Relaxed point defects in W2NiPt3 (Pmmm)

Each is one defect in a periodic cell, named by the atoms that it adds and removes. Nearby atoms may have rearranged, and its site needn't be the most stable one. Unless it was free, the lattice is the bulk crystal's, which may come from another functional.

One W vacancy (Ni8Pt24W15), relaxed in r2SCAN:
47
Lattice="-5.5054 0 -7.7138 -5.5054 0 7.7138 5.5054 8.1846 0" pbc="T T T"
Pt -4.148 1.371 -5.921
Pt -1.358 6.814 -5.921
W -5.505 0 -3.921
W -2.753 0 -3.857
Pt -2.753 2.75 -3.857
Pt -5.505 2.75 -3.889
Pt -2.753 5.435 -3.857
Pt 0 5.434 -3.889
Pt -6.885 1.388 -1.861
Pt -4.126 1.388 -1.861
Pt -1.379 6.797 -1.861
Pt 1.379 6.797 -1.861
Pt -1.358 1.371 -1.793
W -6.875 4.094 -1.83
W -4.136 4.094 -1.83
W -1.369 4.091 -1.83
W 1.369 4.091 -1.83
Pt -4.148 6.814 -1.793
W -8.282 0 0
W -5.505 0 0
W -2.729 0 0
Ni -8.272 2.808 0
Ni -5.505 2.776 0
Ni -2.739 2.808 0
Ni 0 2.906 0
Ni -5.505 5.279 0
Ni -2.767 5.376 0
Ni 0 5.409 0
Ni 2.767 5.376 0
Pt -1.358 1.371 1.793
W -6.875 4.094 1.83
W -4.136 4.094 1.83
W -1.369 4.091 1.83
W 1.369 4.091 1.83
Pt -4.148 6.814 1.793
Pt -6.885 1.388 1.861
Pt -4.126 1.388 1.861
Pt -1.379 6.797 1.861
Pt 1.379 6.797 1.861
W -5.505 0 3.921
W -2.753 0 3.857
Pt -2.753 2.75 3.857
Pt -5.505 2.75 3.889
Pt -2.753 5.435 3.857
Pt 0 5.434 3.889
Pt -4.148 1.371 5.921
Pt -1.358 6.814 5.921
